Relaxed structures: Fm-3m Al(100) on Pm-3n Cr3Si(100)

5 cells of Al(100) on 2 of Cr3Si(100), with [031] along [011]; the film is strained by +0.4% and +0.4% in the plane and −0.3% along its normal. The learned potential PET-MAD placed the film on the substrate, for up to three pairs of terminations. DFT then relaxed up to 6 Å on each side of the interface, with the rest of the substrate held and the rest of the film rigid, and the same atoms of each slab alone.

The interface (Al30Cr36Si12), relaxed in r2SCAN+rVV10:
78
Lattice="4.4659 4.4659 0 -4.4659 4.4659 0 0 0 38.4" pbc="T T F"
Si -0.002 4.467 7.23
Si 4.463 4.467 7.23
Cr -2.237 3.417 7.464
Cr 2.229 3.417 7.464
Cr -2.235 5.51 7.465
Cr 2.231 5.51 7.465
Cr 0.003 2.234 8.235
Cr 0.003 6.7 8.235
Cr -3.374 4.467 9.513
Cr -1.093 4.467 9.512
Cr 1.092 4.467 9.513
Cr 3.373 4.467 9.512
Si -2.232 2.234 9.555
Si 2.234 2.234 9.555
Cr 0.001 2.234 10.586
Cr 0.001 6.7 10.586
Si 0 0.002 11.736
Cr -2.233 3.361 11.736
Cr 2.233 3.361 11.736
Si 0 4.468 11.736
Cr -2.233 5.573 11.736
Cr 2.233 5.573 11.736
Cr 0 2.233 12.839
Cr 0 6.699 12.839
Si -2.233 2.233 13.956
Si 2.233 2.233 13.956
Cr -3.349 4.466 13.956
Cr -1.116 4.466 13.956
Cr 1.116 4.466 13.956
Cr 3.349 4.466 13.956
Cr 0 2.233 15.066
Cr 0 6.699 15.072
Cr -2.233 3.346 16.223
Cr 2.231 3.346 16.169
Si -4.45 4.463 16.198
Si -0.016 4.47 16.198
Cr -2.233 5.587 16.222
Cr 2.234 5.588 16.169
Cr 0 2.234 17.325
Cr -0.001 6.7 17.344
Cr 1.164 4.465 18.336
Cr 3.301 4.469 18.336
Si 2.239 2.268 18.449
Si 2.225 6.666 18.449
Cr -3.337 4.471 18.541
Cr -1.131 4.463 18.54
Cr -0.001 2.235 19.49
Cr -0.002 6.703 19.556
Al -2.265 3.136 20.764
Al 3.811 4.437 20.792
Al 0.644 4.507 20.789
Al -2.203 5.797 20.762
Al 0.007 2.24 21.929
Al -0.008 6.705 22.186
Al 2.093 3.176 23.137
Al -0.902 4.32 23.175
Al -3.571 4.622 23.174
Al 2.373 5.854 23.161
Al 0.007 2.258 24.911
Al -2.666 3.13 25.181
Al 3.591 4.067 25.168
Al 0.869 4.925 25.164
Al -1.796 5.867 25.157
Al 1.787 3.156 27.126
Al -0.893 4.05 27.126
Al -3.572 4.943 27.126
Al 2.68 5.836 27.126
Al 0 6.729 27.126
Al -0.001 2.263 29.133
Al -2.68 3.156 29.133
Al 3.572 4.049 29.133
Al 0.892 4.942 29.133
Al -1.787 5.836 29.133
Al 1.786 3.154 31.157
Al -0.894 4.047 31.157
Al -3.573 4.941 31.157
Al 2.679 5.834 31.157
Al 0 6.727 31.157

The strained slab of Fm-3m Al(100) alone (Al30), relaxed in r2SCAN+rVV10:
30
Lattice="4.4659 4.4659 0 -4.4659 4.4659 0 0 0 24" pbc="T T F"
Al -0.003 2.266 7.091
Al -2.682 3.159 7.091
Al 3.57 4.053 7.091
Al 0.891 4.946 7.091
Al -1.789 5.839 7.091
Al 1.784 3.16 9.089
Al -0.896 4.053 9.089
Al -3.575 4.946 9.089
Al 2.677 5.839 9.089
Al -0.003 6.732 9.089
Al -0.002 2.267 11.054
Al -2.682 3.16 11.054
Al 3.57 4.053 11.054
Al 0.891 4.946 11.054
Al -1.789 5.839 11.054
Al 1.784 3.16 13.007
Al -0.896 4.053 13.007
Al -3.575 4.946 13.007
Al 2.677 5.839 13.007
Al -0.003 6.732 13.007
Al -0.004 2.266 15.014
Al -2.683 3.159 15.014
Al 3.569 4.053 15.014
Al 0.889 4.946 15.014
Al -1.79 5.839 15.014
Al 1.783 3.158 17.038
Al -0.897 4.051 17.038
Al -3.576 4.944 17.038
Al 2.676 5.837 17.038
Al -0.003 6.73 17.038

The interface (Al30Cr36Si12), relaxed in r2SCAN+rVV10:
78
Lattice="4.4659 4.4659 0 -4.4659 4.4659 0 0 0 38.4" pbc="T T F"
Cr 0.002 2.225 7.095
Cr 0.002 6.691 7.095
Si -2.232 2.236 7.98
Si 2.234 2.236 7.98
Cr -3.45 4.468 8.046
Cr -1.015 4.468 8.045
Cr 1.016 4.468 8.046
Cr 3.451 4.468 8.045
Cr 0 2.234 9.102
Cr 0 6.699 9.102
Si -0.001 0.001 10.291
Cr -2.234 3.345 10.253
Cr 2.232 3.345 10.253
Si -0.001 4.466 10.291
Cr -2.234 5.587 10.253
Cr 2.232 5.587 10.253
Cr 0.001 2.231 11.424
Cr 0.001 6.697 11.424
Si -2.233 2.233 12.488
Si 2.233 2.233 12.488
Cr -3.349 4.466 12.488
Cr -1.116 4.466 12.488
Cr 1.116 4.466 12.488
Cr 3.349 4.466 12.488
Cr 0 2.233 13.604
Cr 0 6.699 13.604
Si 0 0 14.73
Cr -2.233 3.345 14.725
Cr 2.232 3.342 14.727
Si 0 4.466 14.729
Cr -2.233 5.59 14.727
Cr 2.233 5.587 14.725
Cr 0.004 2.232 15.918
Cr -0.005 6.7 15.919
Cr -1.133 4.466 16.944
Cr 1.131 4.466 16.944
Si 2.232 6.699 16.946
Si 2.233 2.233 16.97
Cr -3.341 4.467 16.951
Cr 3.34 4.465 16.951
Cr 0.005 2.227 18.134
Cr -0.007 6.705 18.141
Cr -2.265 3.363 19.124
Si -0.002 4.466 19.108
Cr 2.265 5.568 19.122
Cr 2.232 3.35 19.181
Si 4.465 4.465 19.171
Cr -2.236 5.582 19.181
Al -0.364 2.519 20.752
Al 0.393 6.396 20.772
Al -2.908 4.198 21.41
Al 2.91 4.74 21.41
Al -2.222 6.7 21.532
Al -2.229 2.237 23.237
Al 0.36 1.358 23.256
Al -0.352 7.583 23.258
Al 1.281 4.031 23.353
Al -1.274 4.907 23.354
Al 2.237 2.237 25.229
Al -3.104 4.049 25.243
Al 3.111 4.891 25.242
Al -0.472 3.1 25.271
Al 0.48 5.839 25.271
Al 0.45 1.344 27.221
Al -2.229 2.237 27.221
Al 1.343 4.023 27.221
Al -1.336 4.916 27.221
Al -0.443 7.596 27.221
Al 2.235 2.237 29.228
Al -0.444 3.13 29.228
Al -3.124 4.023 29.228
Al 3.128 4.916 29.228
Al 0.449 5.809 29.228
Al 0.449 1.341 31.251
Al -2.23 2.235 31.251
Al 1.343 4.021 31.251
Al -1.337 4.914 31.251
Al -0.444 7.594 31.251
